Relaxed surfaces of CoNb5Ga2 (I4/mcm)

Miller indices refer to the conventional cell with roughly a = 10.2 Å, c = 5.0 Å. A slab's termination, or an adsorbate's site, needn't be the most stable one. Unless it was free, the lattice is the bulk crystal's, which may come from another functional.

A (110) slab (8 Co, 16 Ga and 40 Nb atoms), relaxed in r2SCAN with the first 26 atoms held:
64
Lattice="4.9248 0 0 0 14.5792 0 0 0 27.7938" pbc="T T F"
Co 1.231 0 11.035
Co 3.694 0 11.035
Co 1.231 7.29 11.035
Co 3.694 7.29 11.035
Nb 0 2.079 12.019
Nb 0 5.21 12.019
Nb 2.462 9.369 12.019
Nb 2.462 12.5 12.019
Ga 2.462 3.645 12.28
Ga 0 10.934 12.28
Nb 2.462 0.984 13.114
Nb 2.462 6.305 13.114
Nb 0 8.274 13.114
Nb 0 13.595 13.114
Ga 0 1.246 14.68
Nb 1.231 3.645 14.68
Nb 3.694 3.645 14.68
Ga 0 6.044 14.68
Ga 2.462 8.535 14.68
Nb 1.231 10.934 14.68
Nb 3.694 10.934 14.68
Ga 2.462 13.334 14.68
Nb 2.462 0.984 16.245
Nb 2.462 6.305 16.245
Nb 0 8.274 16.245
Nb 0 13.595 16.245
Ga 2.462 1.222 7.416
Ga 2.462 6.067 7.416
Ga 0 8.512 7.416
Ga 0 13.357 7.416
Nb 1.262 3.645 7.559
Nb 3.663 3.645 7.559
Nb 1.201 10.934 7.559
Nb 3.724 10.934 7.559
Nb 0 1.029 8.887
Nb 0 6.261 8.887
Nb 2.462 8.319 8.887
Nb 2.462 13.55 8.887
Ga 0 3.645 9.862
Ga 2.462 10.934 9.862
Nb 2.462 2.083 10.054
Nb 2.462 5.207 10.054
Nb 0 9.373 10.054
Nb 0 12.496 10.054
Ga 2.462 3.645 17.066
Ga 0 10.934 17.066
Nb 0 2.129 17.374
Nb 0 5.161 17.374
Nb 2.462 9.418 17.374
Nb 2.462 12.45 17.374
Co 1.231 0 18.292
Co 3.694 0 18.292
Co 1.231 7.29 18.292
Co 3.694 7.29 18.292
Nb 2.462 2.097 19.257
Nb 2.462 5.193 19.257
Nb 0 9.386 19.257
Nb 0 12.483 19.257
Ga 0 3.645 19.88
Ga 2.462 10.934 19.88
Nb 0 0.866 20.264
Nb 0 6.424 20.264
Nb 2.462 8.155 20.264
Nb 2.462 13.714 20.264

A (100) slab (4 Co, 8 Ga and 20 Nb atoms), relaxed in r2SCAN:
32
Lattice="4.9248 0 0 0 10.3091 0 0 0 24.2672" pbc="T T F"
Nb 4.924 4.485 7.647
Nb 2.463 5.824 7.647
Ga 4.923 1.87 7.868
Ga 2.464 8.439 7.868
Nb 2.461 2.96 8.718
Nb 0.001 7.349 8.718
Nb 1.231 0 9.397
Nb 3.694 0 9.399
Co 1.231 5.155 9.711
Co 3.694 5.155 9.712
Nb 0 3.01 10.424
Nb 2.462 7.299 10.424
Ga 2.461 1.654 11.158
Ga 0.002 8.655 11.158
Nb 2.463 4.325 11.818
Nb 4.924 5.985 11.818
Nb 4.924 0.83 12.449
Nb 2.463 9.479 12.449
Ga 0.002 3.5 13.109
Ga 2.461 6.809 13.109
Nb 2.462 2.145 13.844
Nb 0 8.164 13.844
Co 1.231 0 14.556
Co 3.694 0 14.555
Nb 1.231 5.155 14.871
Nb 3.694 5.155 14.868
Nb 0.001 2.194 15.55
Nb 2.461 8.115 15.55
Ga 2.464 3.285 16.399
Ga 4.923 7.024 16.399
Nb 2.463 0.67 16.62
Nb 4.924 9.639 16.62

A (101) slab (12 Co, 24 Ga and 60 Nb atoms), relaxed in r2SCAN:
96
Lattice="10.3091 0 0 0 11.425 0 0 0 27.4437" pbc="T T F"
Nb 7.432 1.905 7.663
Nb 2.277 7.618 7.663
Ga 1.625 1.03 7.889
Ga 6.78 6.742 7.889
Nb 10.052 2.955 8.08
Co 5.313 3.114 8.125
Nb 4.898 8.667 8.08
Co 0.158 8.827 8.125
Nb 4.329 0.743 8.187
Nb 9.484 6.455 8.187
Ga 1.643 5.113 8.439
Ga 6.797 10.825 8.439
Nb 4.359 5.508 8.479
Nb 9.514 11.221 8.479
Nb 7.416 4.315 9.062
Nb 2.261 10.028 9.062
Nb 2.981 2.921 9.522
Nb 8.135 8.634 9.522
Ga 8.606 2.045 10.115
Ga 3.452 7.758 10.115
Nb 5.887 1.666 10.22
Nb 0.732 7.378 10.22
Nb 10.281 4.123 10.3
Nb 5.127 9.836 10.3
Co 5.114 4.122 10.379
Co 10.269 9.834 10.379
Nb 0.743 0.918 10.592
Nb 5.898 6.63 10.592
Ga 3.427 0.533 10.821
Ga 8.582 6.245 10.821
Nb 2.93 5.326 11.157
Nb 8.085 11.038 11.157
Nb 7.322 3.979 11.889
Nb 2.168 9.692 11.889
Ga 1.684 3.109 12.181
Ga 6.838 8.822 12.181
Nb 4.366 2.703 12.487
Nb 9.52 8.416 12.487
Co 5.128 5.19 12.599
Nb 10.296 5.179 12.595
Nb 5.141 10.892 12.595
Co 10.283 10.902 12.599
Nb 9.526 1.956 12.797
Nb 4.371 7.668 12.797
Ga 6.837 1.526 12.974
Ga 1.682 7.239 12.974
Nb 2.169 0.715 13.417
Nb 7.324 6.427 13.417
Nb 2.985 4.998 14.027
Nb 8.14 10.71 14.027
Ga 8.627 4.186 14.47
Ga 3.472 9.899 14.47
Nb 5.938 3.757 14.646
Nb 0.783 9.469 14.646
Co 0.026 0.523 14.845
Nb 5.168 0.533 14.848
Nb 0.013 6.246 14.848
Co 5.181 6.235 14.845
Nb 0.789 3.009 14.957
Nb 5.943 8.722 14.957
Ga 3.471 2.603 15.263
Ga 8.625 8.316 15.263
Nb 8.141 1.733 15.555
Nb 2.987 7.446 15.555
Nb 2.224 0.387 16.286
Nb 7.379 6.099 16.286
Ga 1.728 5.18 16.622
Ga 6.882 10.892 16.622
Nb 4.411 4.795 16.852
Nb 9.566 10.507 16.852
Co 0.04 1.591 17.064
Nb 5.182 1.589 17.144
Nb 0.028 7.302 17.144
Co 5.195 7.303 17.064
Nb 9.577 4.047 17.223
Nb 4.422 9.759 17.223
Ga 6.857 3.667 17.328
Ga 1.703 9.38 17.328
Nb 2.174 2.791 17.922
Nb 7.328 8.504 17.922
Nb 8.048 1.397 18.382
Nb 2.893 7.11 18.382
Nb 0.795 0.204 18.965
Ga 3.512 0.6 19.005
Nb 5.95 5.917 18.965
Ga 8.667 6.312 19.005
Co 10.151 2.598 19.318
Nb 0.825 4.97 19.256
Co 4.996 8.311 19.318
Nb 5.98 10.682 19.256
Nb 5.411 2.758 19.364
Nb 0.257 8.47 19.364
Ga 3.529 4.683 19.555
Ga 8.684 10.395 19.555
Nb 8.032 3.807 19.78
Nb 2.878 9.52 19.78

A (001) slab (12 Co, 24 Ga and 60 Nb atoms, net moment 5.3 μB), relaxed in r2SCAN with the first 32 atoms held:
96
Lattice="10.3091 0 0 0 10.3091 0 0 0 28.3231" pbc="T T F"
Co 0 0 12.315
Nb 5.155 0 12.315
Nb 0 5.155 12.315
Co 5.155 5.155 12.315
Nb 8.143 0.774 13.546
Ga 3.458 1.697 13.546
Nb 0.774 2.166 13.546
Nb 5.929 2.988 13.546
Ga 8.613 3.458 13.546
Nb 2.988 4.38 13.546
Nb 7.321 5.929 13.546
Ga 1.697 6.851 13.546
Nb 4.38 7.321 13.546
Nb 9.535 8.143 13.546
Ga 6.851 8.613 13.546
Nb 2.166 9.535 13.546
Co 0 0 14.777
Nb 5.155 0 14.777
Nb 0 5.155 14.777
Co 5.155 5.155 14.777
Nb 2.166 0.774 16.008
Ga 6.851 1.697 16.008
Nb 9.535 2.166 16.008
Nb 4.38 2.988 16.008
Ga 1.697 3.458 16.008
Nb 7.321 4.38 16.008
Nb 2.988 5.929 16.008
Ga 8.613 6.851 16.008
Nb 5.929 7.321 16.008
Nb 0.774 8.143 16.008
Ga 3.458 8.613 16.008
Nb 8.143 9.535 16.008
Co 0 0 7.399
Nb 5.155 0 7.409
Nb 0 5.155 7.409
Co 5.155 5.155 7.399
Ga 3.356 1.799 8.581
Ga 8.51 3.356 8.581
Ga 1.799 6.953 8.581
Ga 6.953 8.51 8.581
Nb 8.144 0.646 8.686
Nb 0.646 2.166 8.686
Nb 5.8 2.989 8.686
Nb 2.989 4.509 8.686
Nb 7.32 5.8 8.686
Nb 4.509 7.32 8.686
Nb 9.663 8.144 8.686
Nb 2.166 9.663 8.686
Nb 5.155 0 9.753
Nb 0 5.155 9.753
Co 0 0 9.871
Co 5.155 5.155 9.871
Nb 2.183 0.766 11.11
Ga 6.857 1.702 11.074
Nb 9.543 2.183 11.11
Nb 4.389 2.971 11.11
Ga 1.702 3.452 11.074
Nb 7.338 4.389 11.11
Nb 2.971 5.921 11.11
Ga 8.607 6.857 11.074
Nb 5.921 7.338 11.11
Nb 0.766 8.126 11.11
Ga 3.452 8.607 11.074
Nb 8.126 9.543 11.11
Co 0 0 17.267
Nb 5.155 0 17.254
Nb 0 5.155 17.254
Co 5.155 5.155 17.267
Nb 8.121 0.774 18.425
Ga 3.473 1.681 18.444
Nb 0.774 2.188 18.425
Nb 5.929 2.966 18.425
Ga 8.628 3.473 18.444
Nb 2.966 4.38 18.425
Nb 7.343 5.929 18.425
Ga 1.681 6.836 18.444
Nb 4.38 7.343 18.425
Nb 9.535 8.121 18.425
Ga 6.836 8.628 18.444
Nb 2.188 9.535 18.425
Co 0 0 19.824
Co 5.155 5.155 19.824
Nb 5.155 0 19.853
Nb 0 5.155 19.853
Nb 2.174 0.725 20.689
Nb 9.584 2.174 20.689
Nb 4.43 2.981 20.689
Nb 7.328 4.43 20.689
Nb 2.981 5.879 20.689
Nb 5.879 7.328 20.689
Nb 0.725 8.135 20.689
Nb 8.135 9.584 20.689
Ga 6.881 1.726 20.961
Ga 1.726 3.428 20.961
Ga 8.583 6.881 20.961
Ga 3.428 8.583 20.961

A (111) slab (12 Co, 24 Ga and 60 Nb atoms, net moment 0.2 μB), relaxed in r2SCAN:
96
Lattice="11.425 0 0 2.1228 11.226 0 0 0 27.0223" pbc="T T F"
Ga 10.048 6.321 7.607
Ga 8.747 2.435 8.093
Nb 4.861 6.946 8.189
Nb 3.098 9.075 8.185
Nb 11.17 4.032 8.352
Co 5.244 4.43 8.403
Co 12.062 9.921 8.411
Nb 3.935 2.117 8.537
Nb 9.613 8.956 8.489
Nb 6.404 9.966 8.488
Nb 7.828 4.973 8.613
Ga 6.258 0.44 8.688
Nb 10.998 0.965 8.73
Nb 12.17 7.313 8.988
Nb 2.693 4.983 9.061
Ga 2.08 0.096 9.328
Ga 7.27 7.546 9.367
Nb 8.647 0.376 10.048
Nb 6.65 2.826 9.977
Nb 1.535 2.579 10.303
Nb 9.642 6.685 10.339
Ga 3.095 7.293 10.267
Co 4.065 3.43 10.427
Nb 9.821 3.404 10.384
Nb 5.213 9.02 10.388
Co 10.901 9.021 10.442
Nb 5.328 5.716 10.602
Nb 1.984 9.776 10.581
Ga 11.86 5.087 10.75
Nb 8.338 9.634 10.849
Nb 4.259 0.806 10.869
Ga 10.818 1.104 11.528
Ga 7.771 4.824 11.482
Ga 6.703 0.825 12.134
Nb 2.841 5.089 12.081
Nb 12.306 7.467 12.065
Nb 1.84 0.24 12.337
Nb 7.35 7.373 12.338
Co 3.079 2.548 12.485
Nb 8.78 2.532 12.488
Nb 4.152 8.17 12.526
Co 9.841 8.158 12.483
Nb 5.552 3.321 12.621
Nb 11.037 10.436 12.666
Ga 6.207 9.872 12.78
Nb 11.992 3.166 12.968
Nb 10.016 5.579 12.961
Ga 5.128 5.848 13.522
Ga 2.055 9.567 13.498
Nb 4.491 1.022 14.051
Nb 8.59 9.836 14.059
Ga 12.401 5.543 14.238
Nb 10.933 0.866 14.401
Nb 7.569 4.977 14.356
Co 1.981 1.639 14.531
Nb 7.701 1.655 14.534
Nb 3.031 7.245 14.492
Co 8.766 7.257 14.536
Nb 3.218 3.948 14.678
Nb 11.259 8.042 14.679
Ga 9.78 3.362 14.887
Nb 4.343 10.325 14.937
Nb 6.302 7.947 14.953
Ga 5.665 3.085 15.496
Ga 10.835 10.591 15.54
Nb 0.8 3.377 16.144
Nb 10.27 5.78 16.166
Ga 6.748 10.328 16.27
Nb 5.2 5.639 16.441
Nb 1.855 9.698 16.417
Co 0.993 0.756 16.59
Nb 6.663 0.786 16.641
Nb 1.97 6.393 16.629
Co 7.709 6.395 16.58
Nb 3.521 1.608 16.714
Nb 8.968 8.728 16.68
Ga 4.087 8.125 16.751
Nb 9.834 1.36 17.047
Nb 7.837 3.812 16.976
Ga 11.34 7.866 17.649
Ga 2.976 4.09 17.687
Nb 6.439 8.101 18.029
Nb 4.494 10.433 17.965
Nb 5.484 3.221 18.294
Ga 10.234 3.752 18.327
Nb 10.777 10.44 18.406
Nb 1.123 2.07 18.481
Nb 12.211 5.456 18.539
Nb 9.002 6.454 18.529
Co 6.545 5.498 18.61
Co 13.375 10.985 18.614
Nb 5.296 0.162 18.674
Nb 4.078 6.343 18.827
Nb 2.322 8.469 18.831
Ga 7.741 1.755 18.927
Ga 8.556 9.096 19.41
